Relaxed point defects in Dy3TaO7 (C2221)

Each is one defect in a periodic cell, named by the atoms that it adds and removes. Nearby atoms may have rearranged, and its site needn't be the most stable one. Unless it was free, the lattice is the bulk crystal's, which may come from another functional.

One O vacancy (Dy18O41Ta6, charge +2), loosely relaxed in r2SCAN:
65
Lattice="3.7556 -5.2372 -7.4141 3.7556 5.2372 -7.4141 7.5111 0 7.4141" pbc="T T T"
Dy 7.19 -0.109 -11.104
Dy 5.451 -2.582 -9.342
O 11.288 -0.654 -9.28
O 7.555 1.461 -9.34
Dy 5.793 2.784 -9.348
O 7.407 -1.389 -9.204
O 5.927 -3.908 -7.602
O 5.372 1.007 -7.648
O 9.786 1.349 -7.626
Ta 11.31 0.049 -7.418
Dy 7.785 0.114 -7.443
Dy 3.894 5.143 -7.385
O 9.772 -1.23 -7.213
O 5.984 3.912 -7.226
O 3.754 -1.638 -6.657
O 7.3 -1.426 -5.79
Dy 9.135 -2.711 -5.627
O 3.744 0.847 -5.568
O 3.723 3.692 -5.562
O 3.743 -4.067 -5.476
Dy 5.624 -2.835 -5.459
O 11.272 0.665 -5.538
O 7.591 1.414 -5.519
Dy 5.525 2.441 -5.539
Dy 9.602 2.484 -5.542
O 2.412 -1.394 -3.96
O 9.673 -1.213 -3.992
O 6.089 3.954 -3.981
O 12.688 -1.349 -3.914
O 5.288 -1.236 -3.914
O 9.08 3.992 -3.93
Ta 3.749 0.007 -3.753
Ta 7.498 -5.219 -3.732
Dy 7.348 0.034 -3.709
Ta 11.188 -0.007 -3.687
O 9.057 -3.92 -3.581
O 2.226 1.25 -3.492
O 12.77 1.238 -3.487
O 5.218 1.328 -3.478
O 6.255 -3.784 -3.414
O 9.932 1.395 -3.381
Dy 9.437 -2.506 -2.002
O 11.191 -3.855 -1.878
O 3.734 -0.646 -1.866
O 7.462 1.516 -1.905
Dy 9.228 2.839 -1.854
Dy 5.722 2.868 -1.895
Dy 5.515 -2.405 -1.83
O 7.512 -1.301 -1.812
O 11.205 -0.807 -1.786
O 11.286 3.802 -1.843
O 5.16 1.336 -0.289
O 8.882 -3.766 -0.236
O 9.636 1.04 -0.206
Ta 3.688 0.025 -0.012
Dy 7.198 0.125 -0.033
Ta 11.255 0.074 0.01
O 8.982 3.953 0.228
O 5.182 -1.237 0.285
O 7.66 -1.416 1.696
O 3.696 0.723 1.83
O 7.381 1.43 1.829
Dy 9.371 -2.832 1.874
Dy 9.441 2.413 1.86
Dy 7.33 0.033 3.674

One Dy vacancy (Dy17O42Ta6, charge -3), loosely relaxed in r2SCAN:
65
Lattice="3.7556 -5.2372 -7.4141 3.7556 5.2372 -7.4141 7.5111 0 7.4141" pbc="T T T"
Dy 7.211 0.014 -11.136
O 7.531 -1.336 -9.272
O 11.285 -0.742 -9.258
Dy 5.718 2.873 -9.259
Dy 5.489 -2.442 -9.235
O 7.47 1.473 -9.235
O 6.331 -3.823 -7.733
O 5.056 1.362 -7.723
O 9.669 1.272 -7.6
Dy 7.761 0.004 -7.434
Ta 11.266 0.005 -7.414
O 9.671 -1.27 -7.248
O 5.023 -1.396 -7.124
O 6.33 3.808 -7.107
Dy 5.715 -2.887 -5.582
Dy 9.251 -2.793 -5.614
O 7.471 -1.482 -5.601
O 3.756 0.673 -5.561
O 11.261 0.765 -5.569
O 7.537 1.333 -5.568
Dy 5.484 2.43 -5.594
Dy 9.527 2.472 -5.539
O 3.734 -3.723 -5.288
O 3.772 3.623 -5.219
O 2.386 -1.328 -4.02
O 9.819 -1.277 -4.038
O 6.249 3.809 -4.005
O 5.309 -1.323 -3.932
O 12.718 -1.263 -3.906
O 9.047 3.977 -3.933
Ta 3.765 -0.035 -3.72
Dy 7.311 -0.017 -3.738
Ta 11.214 0.054 -3.709
Ta 7.493 5.222 -3.702
O 8.982 -3.924 -3.524
O 5.342 1.236 -3.514
O 12.734 1.312 -3.463
O 6.112 -3.952 -3.389
O 2.505 1.366 -3.372
O 9.831 1.366 -3.426
O 11.275 -3.603 -2.185
O 11.254 3.734 -2.093
Dy 9.518 -2.414 -1.927
O 7.484 -1.348 -1.91
O 3.791 -0.732 -1.861
O 11.212 -0.65 -1.866
O 7.538 1.467 -1.898
Dy 5.77 2.765 -1.901
Dy 5.491 -2.454 -1.831
Dy 9.293 2.835 -1.761
O 8.72 -3.831 -0.398
O 5.376 1.271 -0.226
O 9.708 1.31 -0.161
Ta 3.812 -0.008 -0.006
Dy 7.506 0.002 0.003
Ta 11.214 0.004 -0.005
O 5.383 -1.269 0.208
O 9.689 -1.284 0.17
O 8.719 3.847 0.412
Dy 9.284 -2.812 1.771
O 7.531 -1.464 1.874
O 3.758 0.691 1.851
O 7.488 1.349 1.875
Dy 9.524 2.43 1.945
Dy 7.254 -0.003 3.74

One Dy vacancy (Dy17O42Ta6, charge -2, atomic moments summing to 0.9 μB), loosely relaxed in r2SCAN:
65
Lattice="3.7556 -5.2372 -7.4141 3.7556 5.2372 -7.4141 7.5111 0 7.4141" pbc="T T T"
Dy 7.209 0.051 -11.104
O 7.527 -1.336 -9.274
O 11.283 -0.743 -9.262
Dy 5.507 -2.423 -9.224
O 7.468 1.474 -9.234
Dy 5.715 2.876 -9.25
O 6.336 -3.818 -7.734
O 5.073 1.357 -7.714
O 9.666 1.271 -7.602
Dy 7.755 0.002 -7.426
Ta 11.262 0.002 -7.418
O 9.667 -1.27 -7.248
O 5.033 -1.393 -7.122
O 6.321 3.815 -7.093
Dy 5.723 -2.883 -5.581
Dy 9.251 -2.791 -5.613
O 7.473 -1.479 -5.594
O 3.752 0.683 -5.559
O 11.263 0.763 -5.571
O 7.53 1.335 -5.565
Dy 5.506 2.411 -5.594
Dy 9.519 2.457 -5.541
O 3.732 -3.73 -5.296
O 3.76 3.628 -5.203
O 2.385 -1.329 -4.029
O 9.823 -1.28 -4.034
O 6.239 3.81 -4.011
O 5.305 -1.319 -3.932
O 12.73 -1.265 -3.911
O 9.042 3.973 -3.945
Ta 3.769 -0.038 -3.719
Dy 7.314 -0.021 -3.738
Ta 11.214 0.053 -3.71
Ta 7.49 5.224 -3.704
O 8.99 -3.929 -3.514
O 5.334 1.238 -3.51
O 12.736 1.315 -3.461
O 6.104 -3.954 -3.391
O 2.486 1.371 -3.377
O 9.833 1.363 -3.428
O 11.29 -3.612 -2.194
O 11.255 3.736 -2.093
Dy 9.506 -2.401 -1.926
O 7.491 -1.35 -1.908
O 3.783 -0.731 -1.858
O 11.221 -0.656 -1.866
O 7.538 1.461 -1.9
Dy 5.774 2.767 -1.896
Dy 5.494 -2.451 -1.83
Dy 9.289 2.832 -1.768
O 8.727 -3.833 -0.402
O 5.38 1.267 -0.223
O 9.715 1.312 -0.168
Ta 3.816 -0.003 -0.003
Dy 7.505 0.007 -0.009
Ta 11.218 0.004 -0.004
O 5.383 -1.272 0.21
O 9.692 -1.283 0.172
O 8.717 3.844 0.409
Dy 9.282 -2.819 1.764
O 7.53 -1.463 1.866
O 3.762 0.7 1.852
O 7.495 1.349 1.877
Dy 9.494 2.417 1.928
Dy 7.247 -0.023 3.723

One Ta vacancy (Dy18O42Ta5, charge -5), relaxed in r2SCAN:
65
Lattice="3.7556 -5.2372 -7.4141 3.7556 5.2372 -7.4141 7.5111 0 7.4141" pbc="T T T"
Dy 7.265 -0.01 -11.092
O 11.269 -0.732 -9.288
Dy 5.784 2.85 -9.262
O 7.522 -1.4 -9.244
O 7.493 1.432 -9.234
Dy 5.477 -2.487 -9.116
O 5.1 1.267 -7.792
O 9.677 1.235 -7.639
O 5.71 -3.833 -7.516
Ta 11.245 -0.007 -7.473
Dy 7.744 0.002 -7.43
O 5.701 3.799 -7.299
O 9.678 -1.231 -7.211
O 5.109 -1.284 -7.056
Dy 9.229 -2.866 -5.681
Dy 5.468 2.467 -5.682
Dy 5.774 -2.862 -5.566
O 7.502 -1.442 -5.614
O 11.252 0.737 -5.578
O 7.518 1.394 -5.612
Dy 9.561 2.526 -5.605
O 3.724 -3.912 -5.497
O 3.735 0.731 -5.529
O 3.705 3.767 -5.457
O 2.482 -1.394 -4.054
O 9.883 -1.289 -4.058
O 6.153 3.863 -4.067
O 9.008 3.974 -3.952
O 5.326 -1.275 -3.929
O 12.79 -1.302 -3.88
Dy 7.216 -0.012 -3.793
Ta 11.269 0.009 -3.705
O 9.001 -3.932 -3.473
Ta 3.751 -0.058 -3.515
O 5.267 1.271 -3.476
O 12.858 1.253 -3.53
O 6.046 -3.958 -3.391
O 2.376 1.317 -3.34
O 10.086 1.444 -3.334
O 7.607 1.482 -2.136
O 7.53 -1.331 -2.006
O 11.205 -3.75 -1.898
Dy 9.495 -2.369 -1.921
Dy 5.814 2.734 -1.859
O 11.233 3.913 -1.887
Dy 5.483 -2.374 -1.776
O 3.768 -0.85 -1.831
O 11.233 -0.724 -1.848
Dy 9.257 2.824 -1.803
O 8.787 -3.844 -0.35
O 9.734 1.344 -0.184
O 5.757 1.405 -0.19
Dy 0.368 -0.011 0.018
Dy 7.377 0.001 -0.008
Ta 11.22 0.012 0.064
O 5.75 -1.397 0.152
O 9.737 -1.324 0.196
O 8.799 3.876 0.367
Dy 9.261 -2.813 1.814
O 3.758 0.843 1.844
O 7.524 1.355 1.981
Dy 9.51 2.369 1.959
O 7.586 -1.468 2.082
Ta 3.693 0.043 3.522
Dy 7.185 0.032 3.753

One Ta vacancy (Dy18O42Ta5, charge -4, atomic moments summing to 0.8 μB), relaxed in r2SCAN:
65
Lattice="3.7556 -5.2372 -7.4141 3.7556 5.2372 -7.4141 7.5111 0 7.4141" pbc="T T T"
Dy 7.271 -0.005 -11.098
O 11.268 -0.724 -9.292
Dy 5.785 2.84 -9.287
Dy 5.483 -2.473 -9.155
O 7.522 -1.401 -9.249
O 7.494 1.427 -9.236
O 5.104 1.3 -7.764
O 9.683 1.251 -7.624
O 5.719 -3.874 -7.521
Ta 11.252 -0.007 -7.474
Dy 7.746 0.001 -7.426
O 5.711 3.834 -7.296
O 9.685 -1.249 -7.222
O 5.113 -1.313 -7.08
Dy 9.227 -2.859 -5.662
O 7.501 -1.438 -5.608
O 11.253 0.73 -5.579
O 7.519 1.396 -5.6
Dy 5.471 2.453 -5.647
Dy 9.553 2.513 -5.577
O 3.726 -3.906 -5.509
Dy 5.775 -2.853 -5.543
O 3.744 0.718 -5.528
O 3.71 3.766 -5.478
O 2.469 -1.391 -4.053
O 6.149 3.867 -4.057
O 9.879 -1.289 -4.047
O 9.01 3.975 -3.951
O 5.328 -1.276 -3.92
O 12.795 -1.307 -3.877
Dy 7.228 -0.017 -3.778
Ta 11.267 0.009 -3.708
O 9.01 -3.931 -3.478
Ta 3.748 -0.064 -3.518
O 5.268 1.274 -3.481
O 12.857 1.254 -3.535
O 6.047 -3.953 -3.392
O 10.069 1.442 -3.352
O 2.374 1.312 -3.346
O 7.6 1.476 -2.099
O 7.529 -1.339 -1.984
O 11.214 -3.753 -1.882
Dy 9.5 -2.369 -1.916
Dy 5.811 2.747 -1.878
O 11.237 3.908 -1.888
Dy 5.478 -2.381 -1.784
O 3.76 -0.858 -1.83
O 11.244 -0.713 -1.849
Dy 9.257 2.825 -1.805
O 8.799 -3.85 -0.346
O 9.742 1.338 -0.186
O 5.723 1.375 -0.191
Dy 0.304 -0.014 0.017
Dy 7.404 0.004 -0.005
Ta 11.226 0.011 0.063
O 5.718 -1.358 0.161
O 9.741 -1.316 0.195
O 8.811 3.879 0.357
Dy 9.26 -2.815 1.808
O 3.75 0.853 1.845
Dy 9.513 2.369 1.949
O 7.578 -1.462 2.043
O 7.523 1.362 1.968
Ta 3.698 0.05 3.527
Dy 7.196 0.032 3.745

One interstitial O atom (Dy18O43Ta6, charge -2), loosely relaxed in r2SCAN:
67
Lattice="3.7556 -5.2372 -7.4141 3.7556 5.2372 -7.4141 7.5111 0 7.4141" pbc="T T T"
Dy 7.399 -0.049 -11.134
Dy 5.763 2.813 -9.363
O 11.225 -0.691 -9.334
O 7.517 1.474 -9.31
Dy 5.485 -2.411 -9.196
O 7.436 -1.345 -9.204
O 5.141 1.328 -7.728
O 5.983 -3.978 -7.606
O 9.693 1.321 -7.607
Ta 11.245 0.024 -7.496
Dy 7.727 0.035 -7.417
O 5.859 3.97 -7.408
O 9.675 -1.245 -7.26
O 5.046 -1.366 -7.115
O 3.734 3.774 -5.655
O 7.497 -4.175 -5.572
O 3.745 -3.889 -5.573
Dy 9.241 -2.748 -5.637
O 7.496 -1.377 -5.573
O 11.263 0.695 -5.602
O 7.497 1.318 -5.577
Dy 5.6 2.596 -5.605
Dy 9.388 2.603 -5.552
O 7.494 3.966 -5.58
Dy 5.749 -2.748 -5.516
O 3.726 0.698 -5.547
O 2.465 -1.36 -4.043
O 9.948 -1.377 -4.033
O 12.827 -1.264 -3.9
O 5.319 -1.247 -3.885
Ta 7.451 5.149 -3.907
O 5.75 4.042 -3.799
Ta 3.752 0.025 -3.654
Dy 7.276 0.037 -3.729
Ta 11.246 0.038 -3.743
O 9.116 3.957 -3.742
O 8.993 -3.987 -3.533
O 6.149 -3.899 -3.468
O 5.308 1.317 -3.546
O 12.748 1.322 -3.537
O 9.823 1.311 -3.426
O 2.402 1.368 -3.376
Dy 9.509 -2.417 -1.951
O 11.255 -3.778 -1.877
Dy 5.537 -2.432 -1.884
O 7.557 -1.357 -1.947
O 11.248 -0.681 -1.866
Dy 5.693 2.801 -1.853
O 11.245 3.88 -1.869
O 3.759 -0.698 -1.814
O 7.465 1.468 -1.824
Dy 9.222 2.804 -1.783
O 8.865 -3.889 -0.347
O 5.042 1.36 -0.279
O 9.738 1.313 -0.189
Dy 0.255 0.028 -0.053
Dy 7.615 -0.059 -0.009
Ta 11.252 0.039 0.008
O 5.488 -1.177 0.059
O 9.671 -1.271 0.168
Ta 3.774 -0.084 0.166
O 8.764 3.866 0.308
Dy 9.237 -2.814 1.787
O 7.487 1.347 1.842
O 7.501 -1.466 1.924
Dy 9.511 2.429 1.903
Dy 7.205 0.021 3.731

One interstitial Dy atom (Dy19O42Ta6, charge +3), loosely relaxed in r2SCAN:
67
Lattice="3.7556 -5.2372 -7.4141 3.7556 5.2372 -7.4141 7.5111 0 7.4141" pbc="T T T"
Dy 6.942 0.132 -10.873
O 7.494 -1.342 -9.287
Dy 5.514 -2.498 -9.157
O 11.308 -0.742 -9.242
O 7.453 1.489 -9.218
Dy 5.711 2.894 -9.166
O 9.776 1.289 -7.689
O 5.006 1.389 -7.71
O 5.92 -4.104 -7.434
Dy 7.833 -0.042 -7.434
Ta 11.242 0.01 -7.374
O 5.128 -1.273 -7.226
O 9.805 -1.287 -7.192
O 6.333 3.76 -7.02
Dy 9.277 -2.828 -5.607
Dy 5.705 -2.472 -5.583
O 7.535 -1.468 -5.619
O 3.708 0.589 -5.558
O 11.258 0.795 -5.566
O 7.595 1.271 -5.616
Dy 5.565 2.091 -5.617
Dy 9.488 2.509 -5.572
O 3.673 -3.954 -5.502
Dy 5.447 5.103 -5.512
O 3.892 3.674 -5.402
O 6.454 3.723 -4.114
O 9.769 -1.282 -4.028
O 5.211 -1.301 -3.89
O 2.21 -1.247 -3.926
O 12.691 -1.247 -3.918
O 9.224 3.977 -3.854
Ta 3.707 0.019 -3.684
Dy 7.548 0.047 -3.659
Ta 11.154 0.023 -3.723
O 6.061 -4.099 -3.641
O 9.047 -3.874 -3.491
O 5.279 1.243 -3.513
O 9.686 1.297 -3.478
O 2.387 1.387 -3.395
O 12.612 1.381 -3.386
Dy 5.779 2.819 -2.014
O 11.24 -3.732 -1.907
Dy 5.531 -2.48 -1.932
Dy 9.507 -2.344 -1.922
O 7.517 -1.381 -1.923
O 3.724 -0.764 -1.856
O 11.175 -0.683 -1.883
O 7.481 1.447 -1.823
Dy 9.259 2.753 -1.814
O 11.221 3.932 -1.792
O 5.048 1.489 -0.358
O 8.927 -3.897 -0.339
Dy 10.837 -5.047 -0.228
O 9.691 1.315 -0.175
Ta 3.962 -0.016 -0.079
Ta 11.173 0.035 -0.051
Dy 7.653 -0.05 -0.002
O 5.447 -1.224 0.105
O 9.69 -1.292 0.198
O 9.016 4.022 0.31
O 7.506 -1.443 1.847
O 3.986 0.489 1.842
Dy 9.22 -2.726 1.876
O 7.533 1.365 1.85
Dy 9.526 2.462 1.91
Dy 7.522 -0.049 3.657
Ta 3.995 -0.018 3.794

One interstitial Dy atom (Dy19O42Ta6, charge +2, atomic moments summing to 0.8 μB), loosely relaxed in r2SCAN:
67
Lattice="3.7556 -5.2372 -7.4141 3.7556 5.2372 -7.4141 7.5111 0 7.4141" pbc="T T T"
Dy 6.958 0.138 -10.872
O 7.502 -1.341 -9.285
O 11.287 -0.759 -9.225
O 7.449 1.481 -9.198
Dy 5.719 2.897 -9.167
Dy 5.522 -2.509 -9.145
O 9.78 1.281 -7.694
O 4.985 1.405 -7.713
O 5.882 -4.074 -7.436
Dy 7.852 -0.045 -7.427
Ta 11.249 -0.004 -7.396
O 5.129 -1.256 -7.232
O 9.812 -1.295 -7.164
O 6.326 3.753 -7.031
Dy 9.273 -2.846 -5.603
Dy 5.68 -2.457 -5.58
O 7.53 -1.478 -5.617
O 3.702 0.598 -5.561
O 11.249 0.799 -5.569
O 7.592 1.271 -5.621
Dy 5.558 2.1 -5.615
Dy 9.476 2.543 -5.571
O 3.665 -3.95 -5.501
Dy 5.49 5.12 -5.496
O 3.9 3.69 -5.399
O 6.459 3.692 -4.106
O 9.773 -1.286 -4.035
O 2.215 -1.257 -3.941
O 5.23 -1.278 -3.887
O 12.698 -1.244 -3.918
O 9.263 3.953 -3.816
Ta 3.702 0.016 -3.676
Dy 7.558 0.049 -3.663
Ta 11.155 0.026 -3.736
O 5.991 -4.061 -3.643
O 9.044 -3.858 -3.502
O 5.262 1.257 -3.511
O 9.675 1.285 -3.473
O 2.374 1.386 -3.398
O 12.615 1.38 -3.388
Dy 5.784 2.817 -2.01
O 11.243 -3.736 -1.911
Dy 5.54 -2.495 -1.944
Dy 9.51 -2.358 -1.927
O 7.531 -1.381 -1.933
O 3.711 -0.765 -1.869
O 11.163 -0.679 -1.887
O 7.48 1.441 -1.824
Dy 9.256 2.772 -1.819
O 11.241 3.932 -1.78
O 5.04 1.505 -0.352
O 8.945 -3.897 -0.322
Dy 10.858 -5.05 -0.213
O 9.673 1.312 -0.176
Ta 3.96 -0.01 -0.075
Ta 11.164 0.043 -0.055
Dy 7.644 -0.055 -0.009
O 5.463 -1.244 0.071
O 9.69 -1.295 0.198
O 9.044 4.016 0.312
O 7.507 -1.438 1.84
O 4.03 0.441 1.839
O 7.535 1.363 1.85
Dy 9.209 -2.739 1.865
Dy 9.53 2.464 1.913
Dy 7.498 -0.055 3.663
Ta 3.984 -0.015 3.782

One interstitial Ta atom (Dy18O42Ta7, charge +5), loosely relaxed in r2SCAN:
67
Lattice="3.7556 -5.2372 -7.4141 3.7556 5.2372 -7.4141 7.5111 0 7.4141" pbc="T T T"
Dy 7.298 -0.009 -11.144
Ta 11.057 -0.02 -11.094
O 7.513 -1.292 -9.259
O 11.378 -0.705 -9.335
O 7.531 1.497 -9.329
Dy 5.75 2.78 -9.332
Dy 5.547 -2.321 -9.245
O 6.51 -3.62 -7.712
O 9.789 1.233 -7.671
O 5.26 1.353 -7.66
Ta 11.305 0 -7.453
Dy 7.273 0.069 -7.486
Dy 14.765 -0.069 -7.359
Ta 3.787 0.052 -7.414
O 9.935 -1.407 -7.275
O 5.798 4.117 -7.246
O 5.235 -1.231 -7.138
O 3.729 -3.827 -5.585
Dy 5.757 -2.76 -5.582
Dy 9.279 -2.492 -5.576
O 7.501 -1.393 -5.561
O 11.293 0.601 -5.586
O 3.715 0.789 -5.568
O 7.357 1.31 -5.563
Dy 9.394 2.017 -5.565
Dy 5.457 2.515 -5.574
O 3.69 3.782 -5.556
O 8.705 3.773 -4.256
O 5.215 -1.263 -3.983
O 2.241 -1.221 -3.985
O 9.965 -1.413 -3.895
O 12.817 -1.279 -3.922
O 5.826 4.063 -3.868
Ta 3.771 0.022 -3.751
Dy 7.171 -0.003 -3.725
Ta 11.31 0.007 -3.682
O 5.211 1.329 -3.462
O 9.872 1.29 -3.474
O 12.776 1.325 -3.528
O 6.367 -3.671 -3.414
O 2.343 1.364 -3.381
O 7.509 1.547 -1.985
Dy 9.305 2.862 -2.005
O 7.552 -1.324 -1.876
O 3.805 -0.736 -1.864
Dy 5.71 2.831 -1.853
O 11.268 3.918 -1.895
Dy 5.52 -2.432 -1.756
Dy 9.568 -2.414 -1.84
O 11.311 -0.677 -1.83
O 11.345 -3.723 -1.682
O 9.858 1.384 -0.355
O 8.976 -3.911 -0.274
Dy 7.949 0.214 -0.345
Ta 3.553 -0.044 -0.083
O 9.768 -1.225 0.211
O 5.578 0.905 0.156
O 9.031 3.939 0.199
O 4.926 -1.479 0.497
Dy 9.262 -2.765 1.821
O 7.255 -1.49 1.81
Ta 5.863 -0.201 1.827
O 3.716 0.547 1.838
O 7.522 1.081 1.847
Dy 9.505 2.487 1.852
O 5.571 0.919 3.518
Dy 7.945 0.215 4.026

One interstitial Ta atom (Dy18O42Ta7, charge +4, atomic moments summing to 0.8 μB), loosely relaxed in r2SCAN:
67
Lattice="3.7556 -5.2372 -7.4141 3.7556 5.2372 -7.4141 7.5111 0 7.4141" pbc="T T T"
Dy 7.317 -0.003 -11.146
Ta 11.077 0.01 -11.066
Dy 5.546 -2.317 -9.259
O 7.523 -1.293 -9.257
O 11.322 -0.737 -9.312
O 7.53 1.499 -9.321
Dy 5.752 2.785 -9.325
O 6.483 -3.612 -7.723
O 9.787 1.237 -7.671
O 5.263 1.353 -7.66
Dy 7.299 0.061 -7.466
Dy 14.767 -0.067 -7.366
Ta 3.789 0.048 -7.421
Ta 11.284 -0.016 -7.44
O 9.917 -1.404 -7.235
O 5.829 4.126 -7.222
O 5.245 -1.227 -7.143
O 3.736 -3.831 -5.591
Dy 5.767 -2.756 -5.578
Dy 9.266 -2.602 -5.575
O 11.302 0.627 -5.586
O 3.717 0.783 -5.574
O 7.376 1.319 -5.561
Dy 9.419 2.066 -5.567
Dy 5.473 2.532 -5.573
O 3.692 3.78 -5.565
O 7.507 -1.399 -5.547
O 8.681 3.771 -4.229
O 5.217 -1.255 -3.979
O 2.25 -1.226 -3.984
O 10.003 -1.441 -3.928
O 12.839 -1.265 -3.926
O 5.849 4.069 -3.888
O 9.278 -4.317 -3.752
Ta 3.768 0.027 -3.751
Dy 7.189 -0.003 -3.733
Ta 11.305 -0.003 -3.696
O 5.212 1.334 -3.459
O 9.865 1.28 -3.474
O 12.775 1.328 -3.524
O 6.319 -3.679 -3.394
O 2.33 1.366 -3.402
O 7.519 1.532 -1.974
Dy 9.293 2.859 -2
Dy 9.563 -2.457 -1.879
O 7.558 -1.337 -1.884
O 3.776 -0.727 -1.873
O 11.265 3.91 -1.897
O 11.314 -0.677 -1.84
Dy 5.723 2.817 -1.831
O 11.359 -3.73 -1.691
Dy 5.507 -2.416 -1.745
O 9.851 1.375 -0.351
O 8.97 -3.926 -0.287
Dy 7.937 0.184 -0.315
Ta 3.583 -0.008 -0.089
O 5.542 0.903 0.043
O 9.789 -1.242 0.193
O 9.029 3.936 0.195
O 4.911 -1.49 0.473
Dy 9.248 -2.755 1.815
O 7.328 -1.463 1.788
Ta 5.82 -0.21 1.828
O 7.514 1.127 1.847
Dy 9.497 2.481 1.849
O 3.738 0.646 1.85
Dy 7.922 0.2 3.991

O in place of one Dy atom (Dy17O43Ta6, charge +1), loosely relaxed in r2SCAN:
66
Lattice="3.7556 -5.2372 -7.4141 3.7556 5.2372 -7.4141 7.5111 0 7.4141" pbc="T T T"
Dy 7.308 -0.029 -11.261
Dy 5.51 -2.451 -9.277
O 7.496 -1.251 -9.282
O 11.22 -0.632 -9.255
Dy 5.773 2.904 -9.324
O 7.764 1.546 -9.051
O 9.039 1.944 -8.879
O 5.329 1.279 -7.771
O 9.49 1.337 -7.746
O 5.938 -3.914 -7.602
Ta 11.394 -0.072 -7.395
Ta 3.829 0.026 -7.428
O 5.893 3.984 -7.267
O 9.724 -1.175 -7.16
Dy 7.421 -0.221 -7.188
O 5.27 -1.29 -7.125
O 3.677 -3.877 -5.652
Dy 5.573 2.448 -5.667
Dy 9.286 -2.818 -5.589
O 3.806 0.796 -5.597
O 11.187 0.786 -5.607
Dy 5.706 -2.866 -5.5
O 7.503 1.242 -5.499
O 3.823 3.79 -5.518
O 7.49 -1.539 -5.433
Dy 9.451 2.488 -5.402
O 10.027 -1.353 -4.058
O 5.124 -1.247 -4.097
O 6.414 3.699 -4.068
O 12.842 -1.262 -3.978
O 2.189 -1.248 -4.004
O 9.13 4.029 -3.844
Ta 7.538 -5.205 -3.74
Ta 3.726 -0.005 -3.714
Ta 11.307 0.007 -3.725
O 5.807 -4.278 -3.559
Dy 7.075 -0.083 -3.605
O 8.931 -3.859 -3.484
O 2.236 1.337 -3.504
O 12.942 1.282 -3.502
O 5.172 1.311 -3.414
O 10.037 1.405 -3.354
O 11.254 -3.792 -1.865
Dy 9.518 -2.388 -1.921
O 7.694 -1.208 -1.865
O 11.333 -0.711 -1.87
O 3.635 -0.6 -1.873
O 7.523 1.549 -1.855
Dy 9.308 2.827 -1.858
Dy 5.768 2.853 -1.895
O 11.34 3.877 -1.877
O 8.743 -3.81 -0.342
O 5.167 1.337 -0.307
O 9.832 1.315 -0.257
Dy 7.793 0.029 -0.061
Dy 0.264 0.023 -0.045
Ta 3.777 0.007 -0.024
O 9.853 -1.264 0.237
O 9.019 3.96 0.276
O 4.837 -1.37 0.584
O 7.463 -1.435 1.746
Dy 9.217 -2.759 1.79
O 7.554 1.39 1.826
O 3.733 0.8 1.857
Dy 9.574 2.41 1.902
Dy 7.542 0.004 3.644

O in place of one Dy atom (Dy17O43Ta6, charge -1), loosely relaxed in r2SCAN:
66
Lattice="3.7556 -5.2372 -7.4141 3.7556 5.2372 -7.4141 7.5111 0 7.4141" pbc="T T T"
O 7.503 -0.113 -13.855
Ta 11.18 -0.023 -11.131
Dy 7.252 0.1 -10.891
O 7.52 -1.339 -9.257
O 11.258 -0.737 -9.275
Dy 5.714 2.893 -9.259
Dy 5.471 -2.485 -9.245
O 7.47 1.482 -9.202
O 6.378 -3.792 -7.73
O 5.07 1.368 -7.737
O 9.67 1.269 -7.597
Dy 7.788 -0.008 -7.404
Ta 11.267 -0.003 -7.423
O 9.67 -1.277 -7.249
O 4.966 -1.416 -7.063
O 6.362 3.799 -7.116
O 3.751 -4.129 -5.57
Dy 5.813 -2.834 -5.585
Dy 9.272 -2.794 -5.619
O 7.497 -1.484 -5.611
O 3.774 0.807 -5.572
O 11.28 0.758 -5.574
O 7.514 1.349 -5.576
Dy 5.57 2.399 -5.63
O 3.773 3.956 -5.555
Dy 9.53 2.465 -5.541
O 2.676 -1.503 -4.183
O 9.913 -1.309 -4.055
O 6.108 3.836 -4.005
O 8.958 3.964 -3.968
O 5.396 -1.302 -3.924
O 12.832 -1.264 -3.89
Ta 3.81 -0.037 -3.755
Dy 7.329 0.009 -3.706
Ta 11.263 0.041 -3.714
O 5.96 -3.985 -3.457
O 8.895 -3.914 -3.5
O 5.353 1.252 -3.537
O 12.808 1.318 -3.488
O 2.45 1.287 -3.411
O 9.872 1.344 -3.43
O 11.248 -3.613 -2.179
O 11.265 3.73 -2.161
Dy 9.515 -2.401 -1.925
O 7.49 -1.34 -1.909
O 3.786 -0.708 -1.885
O 11.26 -0.637 -1.861
O 7.546 1.465 -1.915
Dy 5.78 2.761 -1.884
Dy 5.517 -2.439 -1.828
Dy 9.301 2.822 -1.775
O 8.716 -3.831 -0.402
O 5.414 1.259 -0.218
O 9.697 1.312 -0.161
Ta 3.834 -0.004 -0.018
Dy 7.497 0.004 -0.021
Ta 11.209 0.017 -0.002
O 5.408 -1.268 0.195
O 9.68 -1.273 0.153
O 8.697 3.816 0.402
Dy 9.208 -2.802 1.71
O 3.756 0.699 1.844
O 7.543 -1.472 1.91
O 7.507 1.354 1.888
Dy 9.435 2.384 1.926
Dy 7.153 0.032 3.757
